Relaxed point defects in PrZrN2 (R-3m)

Each is one defect in a periodic cell, named by the atoms that it adds and removes. Nearby atoms may have rearranged, and its site needn't be the most stable one. Unless it was free, the lattice is the bulk crystal's, which may come from another functional.

One interstitial H atom (HN6Pr3Zr3), relaxed in r2SCAN with the lattice free:
13
Lattice="-10.257 0 0 20.514 1.9782 -5.7951 -25.6425 -4.944 5.7956" pbc="T T T"
N -1.81 -0.942 -1.661
N 1.804 -0.942 -1.661
N -5.131 -1.117 -1.646
H -10.26 -1.984 -0.758
Pr -15.388 -2.979 0.077
Pr -11.968 -2.979 0.07
Pr -8.551 -2.979 0.07
N -17.07 -1.968 1.74
N -13.706 -1.968 1.74
N -10.26 -2.035 1.826
Zr -23.947 -3.977 2.993
Zr -17.086 -3.977 2.993
Zr -20.517 -3.941 3.026
